Relaxed structures from a DFT study of F on O's site next to Sn on Si's site in SiO2 (P3221)

They can include metastable forms, forms that only their symmetry keeps from distorting, and reference structures, such as a clean host or a free molecule. Many lattices were held, and may come from another functional. Learned potentials proposed many of the starting structures, and made any amorphous part.

A supercell with the defect (1 F, 47 O, 23 Si and 1 Sn atoms, charge +1), relaxed in r2SCAN:
72
Lattice="0 -8.5203 -5.416 0 8.5203 -5.416 9.8384 0 -5.416" pbc="T T T"
O 8.076 0.588 -13.731
O 6.25 -1.192 -13.247
O 8.571 3.166 -13.196
Si 9.603 -4.111 -12.773
Si 7.127 -0.021 -12.577
Si 9.608 4.239 -12.611
O 8.625 -3.037 -12.063
O 8.87 5.54 -12.063
O 6.201 1.142 -11.96
O 3.267 -0.597 -11.499
O 8.064 -0.577 -11.384
O 5.7 3.635 -11.394
Si 3.769 -1.996 -10.851
Si 8.685 6.641 -10.865
Si 8.597 -1.985 -10.834
Si 6.284 2.259 -10.789
O 7.792 2.523 -10.274
O 7.707 -6.061 -10.165
O 5.207 -1.785 -10.167
O 3.148 2.576 -10.122
O 2.707 -2.486 -9.741
O 7.68 6.065 -9.731
O 7.67 -2.541 -9.64
O 5.458 1.715 -9.5
O 0.284 1.781 -9.367
Si 1.26 -2.153 -9.117
Si 6.211 -2.272 -8.997
Si 8.726 2.031 -9.043
Si 6.236 6.221 -9.015
Si 8.582 -6.54 -8.903
Si 3.997 1.948 -8.877
O 0.559 -3.517 -8.624
O 8.179 0.646 -8.426
O 5.796 4.811 -8.356
O 5.74 -3.661 -8.331
O 3.348 0.583 -8.318
O 1.393 -1.126 -7.879
O 6.277 -1.105 -7.879
O 8.753 3.135 -7.852
O 3.888 -5.471 -7.84
O 3.95 3.05 -7.696
Si 7.201 0.07 -7.273
Si 4.798 -4.311 -7.194
Si 2.341 -0.016 -7.197
Si 4.861 4.27 -7.15
F 1.343 -7.501 -6.655
O 3.825 -3.164 -6.612
O 1.423 1.151 -6.568
O 6.279 1.24 -6.646
O 3.872 5.432 -6.625
O 0.929 -4.473 -6.291
O 8.104 -0.527 -6.078
O 0.806 3.638 -6.133
O 3.188 -0.682 -5.988
O 5.767 3.726 -5.93
Si 3.739 -2.084 -5.429
Si 1.353 2.282 -5.418
Si 6.241 2.275 -5.402
O 0.239 -1.773 -4.782
O 2.807 2.56 -4.786
O 0.297 6.989 -4.84
Sn 1.356 -5.327 -4.668
O 5.147 -1.845 -4.704
O 2.663 -2.713 -4.347
O 5.235 1.706 -4.268
O 0.371 1.81 -4.226
Si 1.263 -2.285 -3.671
Si 3.781 1.986 -3.628
O 0.731 -3.818 -3.146
O 3.175 0.6 -3.039
O 1.418 -1.28 -2.441
Si 2.33 -0.065 -1.85

A supercell with the defect (1 F, 47 O, 23 Si and 1 Sn atoms, charge +1), relaxed in HSE06:
72
Lattice="0 -8.5203 -5.416 0 8.5203 -5.416 9.8384 0 -5.416" pbc="T T T"
O 8.095 0.598 -13.714
O 6.268 -1.181 -13.265
O 8.579 3.178 -13.203
Si 9.606 -4.111 -12.769
Si 7.139 -0.021 -12.578
Si 9.622 4.238 -12.617
O 8.63 -3.044 -12.055
O 8.897 5.539 -12.06
O 6.212 1.135 -11.957
O 3.271 -0.61 -11.509
O 8.064 -0.588 -11.388
O 5.696 3.623 -11.403
Si 8.688 6.637 -10.869
Si 3.764 -2.002 -10.85
Si 8.588 -1.993 -10.832
Si 6.278 2.253 -10.791
O 7.777 2.527 -10.263
O 7.696 -6.07 -10.152
O 5.189 -1.782 -10.148
O 3.133 2.598 -10.101
O 2.69 -2.49 -9.756
O 7.669 6.063 -9.753
O 7.651 -2.544 -9.649
O 5.442 1.711 -9.514
O 0.278 1.798 -9.375
Si 1.257 -2.148 -9.115
Si 6.203 -2.267 -8.994
Si 8.72 2.038 -9.044
Si 6.238 6.226 -9.02
Si 8.583 -6.534 -8.899
Si 3.993 1.959 -8.877
O 0.562 -3.507 -8.609
O 8.178 0.657 -8.421
O 5.738 -3.65 -8.32
O 3.341 0.602 -8.317
O 5.809 4.825 -8.346
O 1.407 -1.122 -7.885
O 6.286 -1.1 -7.884
O 8.762 3.14 -7.859
O 3.892 -5.466 -7.849
O 3.972 3.056 -7.696
Si 7.208 0.07 -7.274
Si 4.798 -4.313 -7.194
Si 2.348 -0.015 -7.199
Si 4.879 4.272 -7.147
F 1.355 -7.511 -6.654
O 3.827 -3.172 -6.604
O 1.428 1.137 -6.555
O 6.288 1.23 -6.636
O 3.889 5.424 -6.614
O 0.918 -4.484 -6.282
O 8.116 -0.536 -6.093
O 0.814 3.624 -6.148
O 3.205 -0.687 -6.005
O 5.783 3.718 -5.936
Si 3.738 -2.086 -5.432
Si 1.348 2.274 -5.418
Si 6.239 2.268 -5.401
O 0.222 -1.777 -4.768
O 2.792 2.559 -4.775
O 0.284 6.995 -4.824
Sn 1.348 -5.324 -4.668
O 5.137 -1.85 -4.696
O 2.652 -2.701 -4.361
O 5.22 1.708 -4.281
O 0.354 1.812 -4.239
Si 1.261 -2.284 -3.675
Si 3.776 1.989 -3.629
O 0.743 -3.821 -3.152
O 3.178 0.605 -3.034
O 1.427 -1.28 -2.449
Si 2.336 -0.071 -1.855

A supercell with the defect (1 F, 47 O, 23 Si and 1 Sn atoms, charge +1), relaxed in PBEsol:
72
Lattice="0 -8.5203 -5.416 0 8.5203 -5.416 9.8384 0 -5.416" pbc="T T T"
O 8.077 0.563 -13.76
O 6.234 -1.204 -13.229
O 8.563 3.148 -13.184
Si 9.599 -4.116 -12.768
Si 7.125 -0.02 -12.582
Si 9.602 4.236 -12.607
O 8.609 -3.036 -12.067
O 8.85 5.548 -12.079
O 6.196 1.16 -11.98
O 3.26 -0.575 -11.474
O 8.069 -0.557 -11.375
O 5.699 3.659 -11.378
Si 8.686 6.644 -10.863
Si 3.769 -1.99 -10.848
Si 8.602 -1.978 -10.832
Si 6.286 2.268 -10.789
O 7.804 2.539 -10.276
O 7.726 -6.045 -10.186
O 5.226 -1.777 -10.185
O 3.158 2.583 -10.14
O 2.724 -2.5 -9.719
O 7.696 6.053 -9.714
O 7.691 -2.542 -9.619
O 5.465 1.702 -9.495
O 0.301 1.761 -9.372
Si 1.26 -2.161 -9.116
Si 6.212 -2.279 -8.997
Si 8.728 2.022 -9.036
Si 6.237 6.214 -9.013
Si 8.588 -6.547 -8.912
Si 3.991 1.942 -8.879
O 0.546 -3.537 -8.643
O 5.738 -3.687 -8.353
O 8.173 0.621 -8.441
O 5.79 4.791 -8.37
O 3.34 0.563 -8.336
O 1.37 -1.141 -7.86
O 6.253 -1.121 -7.857
O 3.871 -5.489 -7.818
O 8.746 3.112 -7.822
O 3.927 3.039 -7.681
Si 7.189 0.067 -7.272
Si 4.791 -4.313 -7.195
Si 2.328 -0.017 -7.197
Si 4.846 4.271 -7.15
F 1.334 -7.478 -6.668
O 6.261 1.253 -6.662
O 3.811 -3.148 -6.636
O 1.402 1.163 -6.585
O 3.85 5.445 -6.642
O 0.956 -4.449 -6.296
O 8.097 -0.509 -6.059
O 0.807 3.66 -6.111
O 3.179 -0.663 -5.969
O 5.757 3.746 -5.914
Si 3.74 -2.079 -5.431
Si 1.355 2.285 -5.414
Si 6.242 2.283 -5.404
O 0.314 6.998 -4.857
O 0.259 -1.756 -4.797
O 2.825 2.564 -4.796
Sn 1.357 -5.328 -4.673
O 5.163 -1.833 -4.719
O 2.68 -2.73 -4.334
O 5.257 1.695 -4.251
O 0.385 1.797 -4.209
Si 1.268 -2.288 -3.67
Si 3.788 1.975 -3.625
O 0.726 -3.826 -3.15
O 3.178 0.574 -3.053
O 1.404 -1.289 -2.421
Si 2.322 -0.063 -1.846

A supercell with the defect (1 F, 47 O, 23 Si and 1 Sn atoms, charge +1), relaxed in RPBE:
72
Lattice="0 -8.5203 -5.416 0 8.5203 -5.416 9.8384 0 -5.416" pbc="T T T"
O 8.039 0.547 -13.782
O 6.214 -1.226 -13.199
O 8.574 3.13 -13.181
Si 9.593 -4.121 -12.777
Si 7.111 -0.027 -12.574
Si 9.608 4.237 -12.612
O 8.604 -3.039 -12.067
O 8.831 5.542 -12.081
O 6.176 1.157 -11.973
O 3.243 -0.559 -11.448
O 8.089 -0.542 -11.376
O 5.71 3.675 -11.378
Si 8.695 6.639 -10.855
Si 3.769 -1.985 -10.841
Si 8.618 -1.971 -10.832
Si 6.287 2.274 -10.784
O 7.813 2.54 -10.274
O 7.734 -6.021 -10.198
O 5.24 -1.762 -10.196
O 3.166 2.57 -10.176
O 2.745 -2.516 -9.692
O 7.718 6.042 -9.687
O 7.708 -2.538 -9.61
O 5.471 1.703 -9.481
O 0.287 1.691 -9.383
Si 1.266 -2.174 -9.112
Si 6.217 -2.282 -8.998
Si 8.729 2.006 -9.029
Si 6.241 6.216 -9.012
Si 8.576 -6.563 -8.918
Si 3.981 1.936 -8.891
O 0.537 -3.559 -8.668
O 5.736 -3.704 -8.374
O 3.317 0.549 -8.366
O 8.174 0.596 -8.437
O 5.759 4.782 -8.4
O 3.841 -5.476 -7.8
O 1.355 -1.162 -7.838
O 6.24 -1.137 -7.836
O 8.736 3.092 -7.801
O 3.888 3.037 -7.69
Si 7.183 0.056 -7.257
Si 4.785 -4.301 -7.194
Si 2.316 -0.016 -7.201
Si 4.819 4.272 -7.164
F 1.308 -7.463 -6.669
O 6.245 1.245 -6.653
O 3.819 -3.117 -6.637
O 1.379 1.168 -6.596
O 3.825 5.454 -6.648
O 0.979 -4.435 -6.32
O 0.812 3.677 -6.097
O 3.199 -0.621 -5.969
O 8.101 -0.502 -6.036
O 5.745 3.753 -5.928
Si 3.766 -2.04 -5.428
Si 1.353 2.287 -5.412
Si 6.237 2.293 -5.402
O 0.336 6.999 -4.865
O 0.287 -1.747 -4.812
O 2.831 2.567 -4.801
Sn 1.335 -5.396 -4.719
O 5.209 -1.784 -4.746
O 2.73 -2.677 -4.298
O 5.266 1.707 -4.227
O 0.395 1.782 -4.196
Si 1.286 -2.286 -3.669
Si 3.784 1.981 -3.613
O 0.737 -3.833 -3.16
O 3.18 0.569 -3.043
O 1.375 -1.285 -2.405
Si 2.308 -0.062 -1.836
